Relaxed point defects in RhSb2 (P21/c)

Each is one defect in a periodic cell, named by the atoms that it adds and removes. Nearby atoms may have rearranged, and its site needn't be the most stable one. Unless it was free, the lattice is the bulk crystal's, which may come from another functional.

One Rh vacancy (Rh15Sb32, charge -1), relaxed in r2SCAN:
47
Lattice="-3.6534 6.6058 -6.064 -3.6534 -6.6058 -6.064 -9.6674 6.6058 5.9974" pbc="T T T"
Sb -7.006 -0.945 -8.484
Sb -10.391 4.205 -8.067
Rh -7.945 3.338 -7.813
Rh -4.633 -0.012 -7.514
Sb -8.765 0.914 -7.138
Sb -12.272 2.384 -6.872
Sb -5.617 2.417 -6.855
Sb -5.599 -4.22 -6.813
Sb -8.353 4.218 -5.299
Sb -5.231 -0.877 -5.087
Sb -11.862 5.692 -5.057
Sb -5.078 5.724 -4.902
Rh -9.42 0.018 -4.795
Rh -9.409 6.611 -4.803
Rh -12.679 3.261 -4.368
Rh -6.043 -3.259 -4.341
Rh -6.029 3.308 -4.338
Sb -3.607 -4.183 -4.062
Sb -10.236 2.397 -4.09
Sb -3.573 2.416 -4.143
Sb -13.793 7.566 -4.018
Sb -7.094 0.906 -3.827
Sb -7.075 7.517 -3.819
Sb -9.902 -0.899 -2.273
Sb -3.196 -0.902 -2.292
Sb -9.887 5.686 -2.316
Sb -13.393 4.182 -2.068
Sb -6.724 4.206 -2.015
Sb -13.369 10.816 -2.024
Rh -4.277 3.265 -1.779
Rh -10.935 9.854 -1.833
Rh -10.926 3.273 -1.745
Rh -7.535 -0.014 -1.336
Rh -0.864 -0.01 -1.273
Rh -7.556 6.597 -1.33
Sb -11.823 7.491 -1.178
Sb -5.076 0.881 -1.08
Sb -11.707 0.87 -0.822
Sb -8.573 2.404 -0.804
Sb -11.406 4.22 0.726
Sb -4.724 4.214 0.704
Sb -11.303 10.794 0.656
Sb -8.221 5.725 1.021
Rh -12.448 6.625 1.195
Rh -9.036 3.339 1.684
Sb -6.586 2.396 1.9
Sb -10.106 7.493 2.245

One Rh vacancy (Rh15Sb32, charge -3), loosely relaxed in r2SCAN:
47
Lattice="-3.6534 6.6058 -6.064 -3.6534 -6.6058 -6.064 -9.6674 6.6058 5.9974" pbc="T T T"
Sb -6.998 -0.95 -8.448
Sb -10.389 4.202 -8.054
Rh -7.941 3.324 -7.828
Rh -4.645 -0.037 -7.434
Sb -8.765 0.909 -7.133
Sb -12.266 2.394 -6.864
Sb -5.597 -4.225 -6.828
Sb -5.615 2.414 -6.844
Sb -8.349 4.217 -5.312
Sb -5.227 -0.883 -5.048
Sb -11.864 5.72 -5.018
Sb -5.047 5.712 -4.929
Rh -9.416 0.017 -4.788
Rh -9.394 6.622 -4.825
Rh -12.688 3.276 -4.372
Rh -6.04 -3.267 -4.342
Rh -6.024 3.308 -4.337
Sb -3.595 -4.214 -4.075
Sb -10.252 2.395 -4.103
Sb -3.565 2.416 -4.144
Sb -13.786 7.562 -3.956
Sb -7.099 0.902 -3.813
Sb -7.059 7.502 -3.842
Sb -9.921 -0.877 -2.27
Sb -3.192 -0.911 -2.305
Sb -9.886 5.69 -2.333
Sb -13.399 4.178 -2.051
Sb -6.73 4.203 -2.014
Sb -13.36 10.821 -2.028
Rh -10.942 3.281 -1.776
Rh -4.286 3.265 -1.77
Rh -10.92 9.87 -1.804
Rh -7.548 6.609 -1.351
Rh -7.553 -0.022 -1.319
Rh -0.881 -0.001 -1.318
Sb -11.838 7.488 -1.225
Sb -5.089 0.872 -1.111
Sb -11.731 0.884 -0.83
Sb -8.603 2.402 -0.797
Sb -11.392 4.209 0.718
Sb -4.722 4.214 0.713
Sb -11.314 10.827 0.677
Sb -8.208 5.721 0.996
Rh -12.449 6.624 1.185
Rh -9.017 3.339 1.693
Sb -6.586 2.399 1.903
Sb -10.096 7.501 2.216

One Rh vacancy (Rh15Sb32, charge -2, atomic moments summing to 0.8 μB), loosely relaxed in r2SCAN:
47
Lattice="-3.6534 6.6058 -6.064 -3.6534 -6.6058 -6.064 -9.6674 6.6058 5.9974" pbc="T T T"
Sb -7.002 -0.938 -8.47
Sb -10.391 4.198 -8.059
Rh -7.94 3.333 -7.823
Rh -4.637 -0.026 -7.468
Sb -8.771 0.918 -7.139
Sb -12.27 2.386 -6.866
Sb -5.598 -4.228 -6.82
Sb -5.619 2.41 -6.846
Sb -8.355 4.207 -5.305
Sb -5.231 -0.878 -5.066
Sb -11.862 5.707 -5.04
Sb -5.073 5.728 -4.913
Rh -9.413 0.014 -4.796
Rh -9.397 6.611 -4.817
Rh -12.683 3.27 -4.369
Rh -6.035 -3.263 -4.342
Rh -6.026 3.313 -4.338
Sb -3.594 -4.204 -4.069
Sb -10.246 2.389 -4.09
Sb -3.571 2.417 -4.146
Sb -13.777 7.565 -3.975
Sb -7.096 0.911 -3.821
Sb -7.073 7.518 -3.825
Sb -9.909 -0.888 -2.273
Sb -3.198 -0.901 -2.3
Sb -9.889 5.69 -2.327
Sb -13.397 4.179 -2.057
Sb -6.727 4.2 -2.012
Sb -13.367 10.812 -2.027
Rh -10.934 3.278 -1.757
Rh -4.277 3.271 -1.779
Rh -10.925 9.863 -1.822
Rh -7.54 -0.019 -1.332
Rh -0.875 -0.01 -1.299
Rh -7.554 6.599 -1.337
Sb -11.831 7.491 -1.204
Sb -5.083 0.886 -1.093
Sb -11.727 0.876 -0.839
Sb -8.589 2.399 -0.8
Sb -11.396 4.218 0.726
Sb -4.721 4.205 0.709
Sb -11.308 10.809 0.665
Sb -8.214 5.728 1.015
Rh -12.452 6.625 1.188
Rh -9.021 3.342 1.688
Sb -6.585 2.391 1.901
Sb -10.108 7.501 2.227

One Sb vacancy (Rh16Sb31, charge -1), relaxed in r2SCAN:
47
Lattice="-3.6534 6.6058 -6.064 -3.6534 -6.6058 -6.064 -9.6674 6.6058 5.9974" pbc="T T T"
Sb -6.846 -0.905 -8.347
Sb -10.371 4.195 -8.041
Rh -7.927 3.291 -7.845
Rh -4.543 -0.025 -7.337
Sb -8.753 0.914 -7.159
Sb -12.254 2.378 -6.86
Sb -5.609 2.394 -6.856
Sb -5.602 -4.231 -6.813
Sb -8.38 4.21 -5.348
Sb -5.266 -0.875 -4.999
Sb -11.896 5.699 -5.017
Sb -5.221 5.71 -5.019
Rh -9.463 -0.007 -4.816
Rh -16.094 6.637 -4.838
Rh -9.437 6.607 -4.781
Rh -12.735 3.309 -4.368
Rh -6.066 3.309 -4.356
Rh -6.058 -3.287 -4.322
Sb -3.47 -3.954 -4.224
Sb -10.284 2.371 -4.148
Sb -3.611 2.443 -4.109
Sb -7.153 0.917 -3.798
Sb -13.775 7.526 -3.842
Sb -7.106 7.516 -3.811
Sb -9.866 -0.926 -2.306
Sb -3.204 -0.92 -2.307
Sb -9.87 5.643 -2.269
Sb -13.388 10.786 -2.124
Sb -6.721 4.188 -1.999
Sb -13.302 4.167 -1.919
Rh -10.871 3.216 -1.85
Rh -10.893 9.894 -1.755
Rh -4.268 3.278 -1.745
Rh -7.546 -0.024 -1.305
Rh -0.884 -0.031 -1.291
Rh -7.539 6.588 -1.33
Sb -11.76 0.889 -1.123
Sb -5.103 0.882 -1.06
Sb -11.768 7.514 -1.111
Sb -8.631 2.381 -0.804
Sb -4.722 4.207 0.736
Sb -11.37 10.85 0.714
Sb -8.302 5.663 0.97
Rh -12.524 6.703 1.231
Rh -8.975 3.244 1.651
Sb -6.613 2.377 1.959
Sb -10.16 7.52 2.214

One interstitial Rh atom (Rh17Sb32, charge +1), relaxed in r2SCAN:
49
Lattice="-3.6534 6.6058 -6.064 -3.6534 -6.6058 -6.064 -9.6674 6.6058 5.9974" pbc="T T T"
Sb -6.897 -0.916 -8.357
Sb -10.398 4.181 -8.051
Rh -7.935 3.282 -7.838
Rh -4.607 -0.02 -7.36
Sb -8.747 0.895 -7.152
Sb -5.607 -4.209 -6.8
Sb -5.646 2.394 -6.832
Sb -8.378 4.182 -5.352
Sb -5.24 -0.894 -4.995
Sb -11.887 5.701 -5.03
Sb -5.241 5.708 -5.004
Rh -9.372 0.003 -4.792
Rh -16.117 6.627 -4.849
Rh -9.422 6.602 -4.809
Rh -6.046 -3.287 -4.32
Rh -12.734 3.335 -4.33
Rh -6.059 3.312 -4.343
Sb -10.276 2.374 -4.171
Sb -3.589 -4.197 -4.102
Sb -3.605 2.433 -4.097
Sb -13.804 7.499 -3.869
Sb -7.091 0.912 -3.788
Sb -7.108 7.528 -3.809
Sb -9.778 5.565 -2.416
Sb -9.851 -0.91 -2.284
Sb -3.219 -0.926 -2.277
Sb -13.415 10.816 -2.052
Sb -13.38 4.212 -1.986
Sb -6.725 4.151 -1.994
Rh -10.923 3.25 -1.83
Rh -10.961 9.934 -1.799
Rh -4.266 3.281 -1.748
Rh -7.536 -0.038 -1.302
Rh -0.903 -0.02 -1.277
Rh -7.501 6.554 -1.337
Sb -11.764 0.888 -1.119
Sb -5.092 0.887 -1.081
Sb -11.985 7.684 -1.123
Sb -8.619 2.356 -0.788
Sb -8.673 8.944 -0.749
Rh -9.998 6.571 -0.029
Sb -11.32 4.244 0.655
Sb -4.684 4.192 0.74
Sb -11.383 10.841 0.692
Sb -7.99 5.488 1.024
Rh -12.498 6.641 1.244
Rh -9.03 3.252 1.708
Sb -6.579 2.371 1.962
Sb -10.222 7.624 2.326

One interstitial Rh atom (Rh17Sb32, charge +3), relaxed in r2SCAN:
49
Lattice="-3.6534 6.6058 -6.064 -3.6534 -6.6058 -6.064 -9.6674 6.6058 5.9974" pbc="T T T"
Sb -6.858 -0.9 -8.341
Sb -10.369 4.186 -8.032
Rh -7.915 3.269 -7.84
Rh -4.54 -0.021 -7.347
Sb -8.752 0.905 -7.143
Sb -5.593 2.372 -6.865
Sb -5.612 -4.225 -6.821
Sb -12.272 2.38 -6.837
Sb -8.049 -2.261 -5.393
Sb -8.408 4.185 -5.378
Sb -11.906 5.663 -5.06
Sb -5.171 -0.854 -4.981
Sb -5.242 5.724 -5.046
Rh -9.443 -0.031 -4.814
Rh -16.093 6.596 -4.849
Rh -9.444 6.565 -4.802
Rh -6.08 3.286 -4.422
Rh -6.003 -3.284 -4.305
Rh -12.74 3.303 -4.345
Sb -3.561 -4.222 -4.108
Sb -10.274 2.374 -4.142
Sb -3.622 2.401 -4.112
Sb -13.774 7.485 -3.853
Sb -7.131 0.916 -3.793
Sb -7.138 7.541 -3.828
Sb -9.871 -0.955 -2.313
Sb -3.21 -0.945 -2.28
Sb -6.624 4.398 -2.294
Sb -9.892 5.647 -2.329
Sb -13.379 4.202 -2.002
Sb -13.376 10.81 -2.004
Rh -10.928 3.249 -1.794
Rh -4.299 3.285 -1.762
Rh -10.919 9.862 -1.768
Rh -7.563 -0.035 -1.316
Rh -0.905 -0.022 -1.291
Rh -7.577 6.579 -1.337
Sb -11.771 0.867 -1.119
Sb -5.111 0.871 -1.082
Sb -11.756 7.483 -1.098
Sb -8.698 2.297 -0.711
Rh -6.823 4.039 0.144
Sb -11.357 4.215 0.703
Sb -11.394 10.808 0.7
Sb -8.348 5.851 1.079
Rh -12.424 6.623 1.242
Rh -9.091 3.289 1.75
Sb -6.712 2.241 2.003
Sb -10.226 7.612 2.297

One interstitial Rh atom (Rh17Sb32, charge -1), relaxed in r2SCAN:
49
Lattice="-3.6534 6.6058 -6.064 -3.6534 -6.6058 -6.064 -9.6674 6.6058 5.9974" pbc="T T T"
Sb -6.953 -0.908 -8.324
Sb -10.39 4.183 -8.076
Rh -7.946 3.278 -7.796
Rh -4.64 -0.009 -7.444
Sb -8.805 0.886 -7.11
Sb -5.639 2.394 -6.882
Sb -5.568 -4.199 -6.813
Sb -8.419 4.179 -5.336
Sb -11.885 5.698 -5.081
Sb -5.183 -0.9 -5.033
Sb -5.225 5.683 -5.048
Rh -16.11 6.619 -4.807
Rh -9.427 6.598 -4.775
Rh -9.334 -0.01 -4.693
Rh -6.038 -3.293 -4.353
Rh -12.739 3.334 -4.374
Rh -6.081 3.295 -4.427
Sb -3.597 -4.202 -4.07
Sb -10.284 2.357 -4.13
Sb -3.621 2.434 -4.038
Sb -13.78 7.501 -3.902
Sb -7.08 7.519 -3.864
Sb -7.028 0.899 -3.821
Sb -9.845 5.563 -2.41
Sb -9.873 -0.915 -2.247
Sb -3.245 -0.927 -2.229
Sb -6.711 4.159 -2.055
Sb -13.408 10.825 -2.097
Sb -13.373 4.226 -2.023
Rh -10.918 3.254 -1.782
Rh -10.979 9.935 -1.755
Rh -4.248 3.296 -1.663
Rh -7.575 6.565 -1.45
Rh -7.544 -0.028 -1.348
Rh -0.899 -0.008 -1.313
Sb -11.765 0.89 -1.074
Sb -12.021 7.683 -1.053
Sb -5.105 0.906 -1.043
Sb -8.587 2.366 -0.824
Sb -8.665 8.948 -0.788
Rh -9.997 6.568 -0.028
Sb -11.332 4.245 0.697
Sb -11.413 10.83 0.727
Sb -4.688 4.195 0.793
Sb -7.943 5.49 0.945
Rh -12.434 6.638 1.346
Rh -9.015 3.254 1.661
Sb -6.586 2.368 2.003
Sb -10.163 7.633 2.315

One interstitial Rh atom (Rh17Sb32, charge +2, atomic moments summing to 0.8 μB), relaxed in r2SCAN:
49
Lattice="-3.6534 6.6058 -6.064 -3.6534 -6.6058 -6.064 -9.6674 6.6058 5.9974" pbc="T T T"
Sb -6.874 -0.902 -8.341
Sb -10.374 4.182 -8.041
Rh -7.919 3.275 -7.834
Rh -4.553 -0.025 -7.349
Sb -8.761 0.907 -7.144
Sb -5.595 2.374 -6.87
Sb -5.613 -4.221 -6.822
Sb -12.274 2.378 -6.837
Sb -8.407 4.194 -5.375
Sb -8.062 -2.266 -5.345
Sb -11.903 5.671 -5.057
Sb -5.176 -0.875 -4.987
Sb -5.232 5.715 -5.047
Rh -9.423 -0.003 -4.805
Rh -16.093 6.601 -4.841
Rh -9.442 6.568 -4.801
Rh -6.072 3.286 -4.431
Rh -5.986 -3.304 -4.304
Rh -12.739 3.306 -4.349
Sb -3.549 -4.217 -4.097
Sb -10.275 2.379 -4.14
Sb -3.616 2.407 -4.092
Sb -13.769 7.487 -3.851
Sb -7.116 0.911 -3.8
Sb -7.125 7.527 -3.833
Sb -9.885 -0.947 -2.314
Sb -3.22 -0.934 -2.278
Sb -6.667 4.379 -2.296
Sb -9.906 5.662 -2.324
Sb -13.391 4.198 -2.008
Sb -13.381 10.81 -2.016
Rh -10.941 3.261 -1.795
Rh -10.929 9.867 -1.759
Rh -4.306 3.289 -1.743
Rh -7.579 6.595 -1.359
Rh -7.568 -0.042 -1.323
Rh -0.906 -0.02 -1.293
Sb -11.77 0.874 -1.113
Sb -5.121 0.881 -1.074
Sb -11.772 7.49 -1.095
Sb -8.683 2.305 -0.748
Rh -6.806 3.986 0.134
Sb -11.353 4.219 0.703
Sb -11.396 10.813 0.707
Sb -8.313 5.828 1.056
Rh -12.428 6.626 1.244
Rh -9.084 3.284 1.742
Sb -6.683 2.251 2.02
Sb -10.206 7.594 2.284

One interstitial Sb atom (Rh16Sb33, charge +1), loosely relaxed in r2SCAN:
49
Lattice="-3.6534 6.6058 -6.064 -3.6534 -6.6058 -6.064 -9.6674 6.6058 5.9974" pbc="T T T"
Sb -6.864 -0.914 -8.334
Sb -10.392 4.215 -8.176
Rh -7.91 3.325 -7.79
Rh -4.542 0.001 -7.305
Sb -8.736 0.934 -7.15
Sb -5.566 -4.198 -6.89
Sb -5.583 2.448 -6.821
Sb -11.165 4.817 -5.547
Sb -8.288 -2.321 -5.417
Sb -8.285 4.174 -5.27
Sb -5.204 5.697 -5.053
Sb -5.205 -0.899 -5.009
Sb -11.91 7.361 -5.018
Rh -9.408 0.004 -4.828
Rh -16.134 6.624 -4.833
Rh -9.327 6.639 -4.63
Rh -6.026 -3.292 -4.416
Rh -12.752 3.201 -4.406
Rh -5.98 3.314 -4.35
Sb -3.629 -4.163 -4.099
Sb -3.545 2.422 -4.083
Sb -10.25 2.309 -4.039
Sb -7.078 0.935 -3.889
Sb -7.006 7.531 -3.821
Sb -14.196 7.768 -3.581
Sb -9.966 -0.878 -2.33
Sb -3.255 -0.883 -2.254
Sb -9.891 5.71 -2.222
Sb -13.379 4.24 -2.101
Sb -6.586 4.291 -2.052
Sb -13.357 10.833 -2.056
Rh -10.971 3.318 -1.751
Rh -4.225 3.276 -1.747
Rh -10.939 9.925 -1.727
Rh -7.643 0.067 -1.51
Rh -0.912 -0.007 -1.32
Rh -7.522 6.593 -1.347
Sb -11.8 0.914 -1.11
Sb -8.588 2.611 -1.063
Sb -11.771 7.526 -1.074
Sb -5.138 0.886 -1.036
Sb -8.651 8.901 -0.862
Sb -11.411 4.238 0.698
Sb -11.349 10.854 0.736
Sb -8.21 5.695 0.976
Rh -12.449 6.617 1.247
Rh -9.076 3.327 1.62
Sb -6.358 2.578 2.075
Sb -10.128 7.467 2.205

One interstitial Sb atom (Rh16Sb33, charge +3), relaxed in r2SCAN:
49
Lattice="-3.6534 6.6058 -6.064 -3.6534 -6.6058 -6.064 -9.6674 6.6058 5.9974" pbc="T T T"
Sb -6.896 -0.929 -8.419
Sb -10.396 4.151 -8.1
Rh -7.94 3.24 -7.988
Rh -4.601 -0.06 -7.416
Sb -8.771 0.888 -7.181
Sb -5.597 -4.233 -6.873
Sb -5.684 2.335 -6.855
Sb -12.316 2.402 -6.944
Sb -8.026 4.686 -5.879
Sb -5.252 -0.954 -5.093
Sb -11.93 5.655 -5.084
Sb -5.303 5.704 -5.055
Rh -9.503 -0.18 -4.881
Rh -16.137 6.589 -4.907
Rh -9.493 6.68 -4.861
Rh -12.866 3.289 -4.46
Rh -6.069 -3.32 -4.382
Rh -6.131 3.281 -4.32
Sb -3.615 -4.247 -4.218
Sb -10.835 1.836 -4.15
Sb -3.661 2.372 -4.173
Sb -7.194 0.754 -3.874
Sb -13.829 7.454 -3.89
Sb -7.145 7.526 -3.8
Sb -8.755 3.449 -3.563
Sb -3.19 -0.913 -2.45
Sb -9.866 -1.009 -2.349
Sb -9.913 5.881 -2.329
Sb -13.392 4.176 -2.09
Sb -13.462 10.768 -2.041
Rh -10.869 3.252 -1.851
Rh -4.244 3.257 -1.837
Sb -6.612 4.24 -1.786
Rh -10.986 9.86 -1.833
Rh -7.568 -0.068 -1.348
Rh -0.911 -0.029 -1.347
Rh -7.589 6.606 -1.317
Sb -11.76 0.819 -1.168
Sb -5.134 0.896 -1.208
Sb -11.895 7.548 -1.151
Sb -8.572 2.288 -0.676
Sb -11.42 4.184 0.602
Sb -11.487 10.803 0.63
Sb -4.701 4.12 0.704
Sb -8.354 5.607 0.952
Rh -12.499 6.584 1.117
Rh -9.144 3.26 1.692
Sb -6.643 2.409 1.909
Sb -10.247 7.472 2.171

One interstitial Sb atom (Rh16Sb33, charge -1), loosely relaxed in r2SCAN:
49
Lattice="-3.6534 6.6058 -6.064 -3.6534 -6.6058 -6.064 -9.6674 6.6058 5.9974" pbc="T T T"
Sb -6.867 -0.908 -8.332
Sb -10.27 4.182 -8.27
Rh -7.859 3.349 -7.623
Rh -4.542 0.018 -7.352
Sb -8.725 0.959 -7.129
Sb -5.551 -4.2 -7
Sb -5.526 2.461 -6.793
Sb -11.139 4.799 -5.637
Sb -15.02 4.267 -5.302
Sb -8.292 4.168 -5.162
Sb -5.209 -0.919 -5.067
Sb -5.194 5.699 -5.078
Sb -11.973 7.296 -4.959
Rh -9.419 0.011 -4.82
Rh -16.15 6.631 -4.812
Rh -6.12 -3.305 -4.615
Rh -9.337 6.622 -4.608
Rh -12.744 3.209 -4.469
Rh -5.952 3.315 -4.317
Sb -3.539 2.401 -4.084
Sb -3.724 -4.138 -4.016
Sb -10.282 2.309 -4.012
Sb -7.056 0.92 -3.905
Sb -7.009 7.534 -3.877
Sb -14.293 7.903 -3.574
Sb -9.943 -0.873 -2.31
Sb -3.253 -0.895 -2.196
Sb -13.357 4.258 -2.153
Sb -9.901 5.711 -2.19
Sb -13.311 10.832 -2.06
Sb -6.598 4.287 -2.036
Rh -4.237 3.281 -1.765
Rh -10.954 3.321 -1.707
Rh -10.905 9.932 -1.661
Rh -7.605 0.05 -1.52
Rh -0.896 -0.004 -1.358
Rh -7.506 6.604 -1.375
Sb -11.797 0.922 -1.081
Sb -5.136 0.891 -1.002
Sb -8.571 2.566 -1.047
Sb -11.769 7.527 -1.029
Sb -8.604 8.908 -0.912
Sb -4.725 4.285 0.621
Sb -11.456 4.21 0.738
Sb -8.204 5.697 0.962
Rh -12.437 6.588 1.301
Rh -9.079 3.311 1.556
Sb -6.414 2.567 2.094
Sb -10.11 7.475 2.182

One interstitial Sb atom (Rh16Sb33, charge +2, atomic moments summing to 0.8 μB), relaxed in r2SCAN:
49
Lattice="-3.6534 6.6058 -6.064 -3.6534 -6.6058 -6.064 -9.6674 6.6058 5.9974" pbc="T T T"
Sb -6.9 -0.931 -8.411
Sb -10.396 4.155 -8.112
Rh -7.942 3.236 -7.991
Rh -4.598 -0.062 -7.429
Sb -8.773 0.888 -7.173
Sb -12.303 2.396 -6.954
Sb -5.589 -4.228 -6.888
Sb -5.678 2.335 -6.875
Sb -8.029 4.665 -5.875
Sb -5.254 -0.953 -5.102
Sb -11.916 5.657 -5.097
Sb -5.305 5.702 -5.072
Rh -9.502 -0.167 -4.877
Rh -16.145 6.578 -4.892
Rh -9.468 6.674 -4.836
Rh -12.881 3.293 -4.497
Rh -6.07 -3.323 -4.396
Rh -6.129 3.271 -4.353
Sb -3.623 -4.257 -4.214
Sb -3.669 2.369 -4.171
Sb -10.843 1.847 -4.12
Sb -7.196 0.766 -3.887
Sb -13.823 7.447 -3.903
Sb -7.137 7.525 -3.802
Sb -8.755 3.473 -3.54
Sb -3.202 -0.912 -2.437
Sb -9.876 -1.001 -2.343
Sb -9.924 5.864 -2.304
Sb -13.371 4.17 -2.108
Sb -13.459 10.773 -2.055
Rh -10.866 3.257 -1.786
Rh -4.239 3.255 -1.829
Sb -6.609 4.241 -1.803
Rh -10.985 9.863 -1.815
Rh -7.566 -0.064 -1.374
Rh -0.917 -0.025 -1.366
Rh -7.583 6.603 -1.323
Sb -11.762 0.827 -1.163
Sb -5.139 0.896 -1.185
Sb -11.894 7.547 -1.14
Sb -8.546 2.288 -0.678
Sb -11.426 4.179 0.627
Sb -11.503 10.803 0.635
Sb -4.714 4.123 0.704
Sb -8.352 5.613 0.946
Rh -12.508 6.579 1.129
Rh -9.15 3.261 1.684
Sb -6.641 2.406 1.917
Sb -10.247 7.478 2.161

Rh in place of one Sb atom (Rh17Sb31, charge -2), relaxed in r2SCAN:
48
Lattice="-3.6534 6.6058 -6.064 -3.6534 -6.6058 -6.064 -9.6674 6.6058 5.9974" pbc="T T T"
Sb -6.833 -0.899 -8.369
Sb -10.369 4.198 -8.045
Rh -7.918 3.299 -7.838
Rh -4.556 0.01 -7.331
Sb -8.743 0.907 -7.178
Sb -5.616 -4.214 -6.818
Sb -12.254 2.397 -6.838
Sb -5.608 2.417 -6.837
Sb -8.382 4.202 -5.351
Sb -5.273 -0.867 -4.998
Sb -11.887 5.69 -5.013
Sb -5.211 5.726 -5.027
Rh -16.079 6.645 -4.864
Rh -9.445 -0.015 -4.837
Rh -9.424 6.61 -4.805
Rh -12.718 3.313 -4.356
Rh -6.071 -3.281 -4.333
Rh -6.068 3.332 -4.342
Sb -3.488 -4.012 -4.211
Sb -10.275 2.367 -4.17
Sb -3.615 2.421 -4.129
Sb -7.154 0.931 -3.795
Sb -13.77 7.522 -3.837
Sb -7.106 7.522 -3.808
Sb -9.845 -0.945 -2.334
Sb -3.183 -0.935 -2.343
Sb -9.853 5.639 -2.283
Sb -13.397 10.808 -2.108
Sb -6.722 4.197 -1.987
Rh -10.825 3.191 -1.858
Rh -4.27 3.291 -1.768
Rh -10.894 9.884 -1.767
Sb -13.215 4.196 -1.682
Rh -7.542 -0.017 -1.301
Rh -0.887 -0.014 -1.309
Rh -7.541 6.599 -1.324
Sb -11.74 0.863 -1.156
Sb -5.088 0.879 -1.087
Sb -11.751 7.49 -1.117
Sb -8.611 2.388 -0.785
Rh -11.545 4.112 0.604
Sb -4.732 4.189 0.72
Sb -11.368 10.82 0.724
Sb -8.313 5.679 0.976
Rh -12.511 6.642 1.203
Rh -9.029 3.274 1.673
Sb -6.618 2.385 1.94
Sb -10.154 7.523 2.194

Rh in place of one Sb atom (Rh17Sb31, charge -1, atomic moments summing to 0.9 μB), loosely relaxed in r2SCAN:
48
Lattice="-3.6534 6.6058 -6.064 -3.6534 -6.6058 -6.064 -9.6674 6.6058 5.9974" pbc="T T T"
Sb -6.828 -0.91 -8.364
Sb -10.365 4.193 -8.039
Rh -7.912 3.298 -7.831
Rh -4.542 -0.001 -7.321
Sb -8.737 0.903 -7.176
Sb -5.615 -4.216 -6.811
Sb -12.261 2.395 -6.846
Sb -5.599 2.409 -6.843
Sb -8.376 4.212 -5.347
Sb -5.264 -0.876 -4.993
Sb -11.884 5.696 -5.018
Sb -5.208 5.724 -5.013
Rh -16.07 6.645 -4.863
Rh -9.439 -0.016 -4.833
Rh -9.429 6.614 -4.803
Rh -6.063 -3.286 -4.328
Rh -12.72 3.319 -4.348
Rh -6.07 3.326 -4.343
Sb -3.477 -4.018 -4.196
Sb -10.27 2.365 -4.174
Sb -3.612 2.422 -4.128
Sb -7.144 0.922 -3.798
Sb -13.77 7.506 -3.829
Sb -7.107 7.522 -3.809
Sb -9.845 -0.943 -2.333
Sb -3.183 -0.933 -2.322
Sb -9.853 5.648 -2.288
Sb -13.394 10.814 -2.094
Sb -6.719 4.198 -1.989
Rh -10.851 3.204 -1.868
Rh -4.267 3.286 -1.77
Sb -13.244 4.184 -1.762
Rh -10.915 9.889 -1.788
Rh -7.538 -0.021 -1.306
Rh -0.886 -0.012 -1.293
Rh -7.537 6.599 -1.326
Sb -11.736 0.864 -1.155
Sb -5.088 0.881 -1.084
Sb -11.748 7.492 -1.11
Sb -8.621 2.384 -0.805
Rh -11.555 4.154 0.627
Sb -4.726 4.19 0.718
Sb -11.36 10.818 0.716
Sb -8.3 5.688 0.98
Rh -12.499 6.638 1.219
Rh -9.083 3.281 1.658
Sb -6.642 2.39 1.914
Sb -10.146 7.519 2.208

Sb in place of one Rh atom (Rh15Sb33, charge -2), loosely relaxed in r2SCAN:
48
Lattice="-3.6534 6.6058 -6.064 -3.6534 -6.6058 -6.064 -9.6674 6.6058 5.9974" pbc="T T T"
Sb -10.302 4.188 -8.145
Sb -6.844 -0.933 -7.99
Rh -7.873 3.31 -7.6
Rh -4.445 -0.009 -7.296
Sb -5.597 -4.229 -6.963
Sb -8.806 0.926 -7.045
Sb -12.185 2.412 -6.959
Sb -5.502 2.396 -6.83
Sb -8.385 4.243 -5.223
Sb -5.329 5.711 -5.24
Sb -11.85 5.683 -5.067
Sb -5.234 -0.911 -5.01
Rh -9.441 6.623 -4.798
Rh -9.391 0.003 -4.653
Sb -16.039 6.62 -4.615
Rh -6.155 -3.288 -4.54
Rh -12.657 3.277 -4.424
Rh -6.036 3.32 -4.383
Sb -10.227 2.385 -4.069
Sb -3.626 2.374 -4.09
Sb -3.727 -3.959 -3.97
Sb -7.082 7.536 -3.943
Sb -7.067 0.928 -3.797
Sb -13.512 7.558 -3.717
Sb -3.312 -0.92 -2.295
Sb -9.891 5.675 -2.334
Sb -9.888 -0.904 -2.219
Sb -13.346 4.201 -2.067
Sb -6.73 4.223 -2.063
Sb -13.364 10.833 -2.099
Rh -10.898 9.89 -1.777
Rh -10.941 3.288 -1.749
Rh -4.287 3.301 -1.735
Rh -0.995 0.002 -1.557
Rh -7.573 6.619 -1.508
Rh -7.552 -0.021 -1.34
Sb -11.887 0.916 -1.211
Sb -5.133 0.912 -1.08
Sb -11.695 7.505 -1.083
Sb -8.592 2.39 -0.833
Sb -11.393 4.201 0.733
Sb -4.82 4.224 0.742
Sb -11.318 10.6 0.694
Sb -8.158 5.725 0.884
Rh -12.442 6.596 1.228
Rh -9.032 3.341 1.628
Sb -6.618 2.394 1.918
Sb -10.064 7.486 2.041
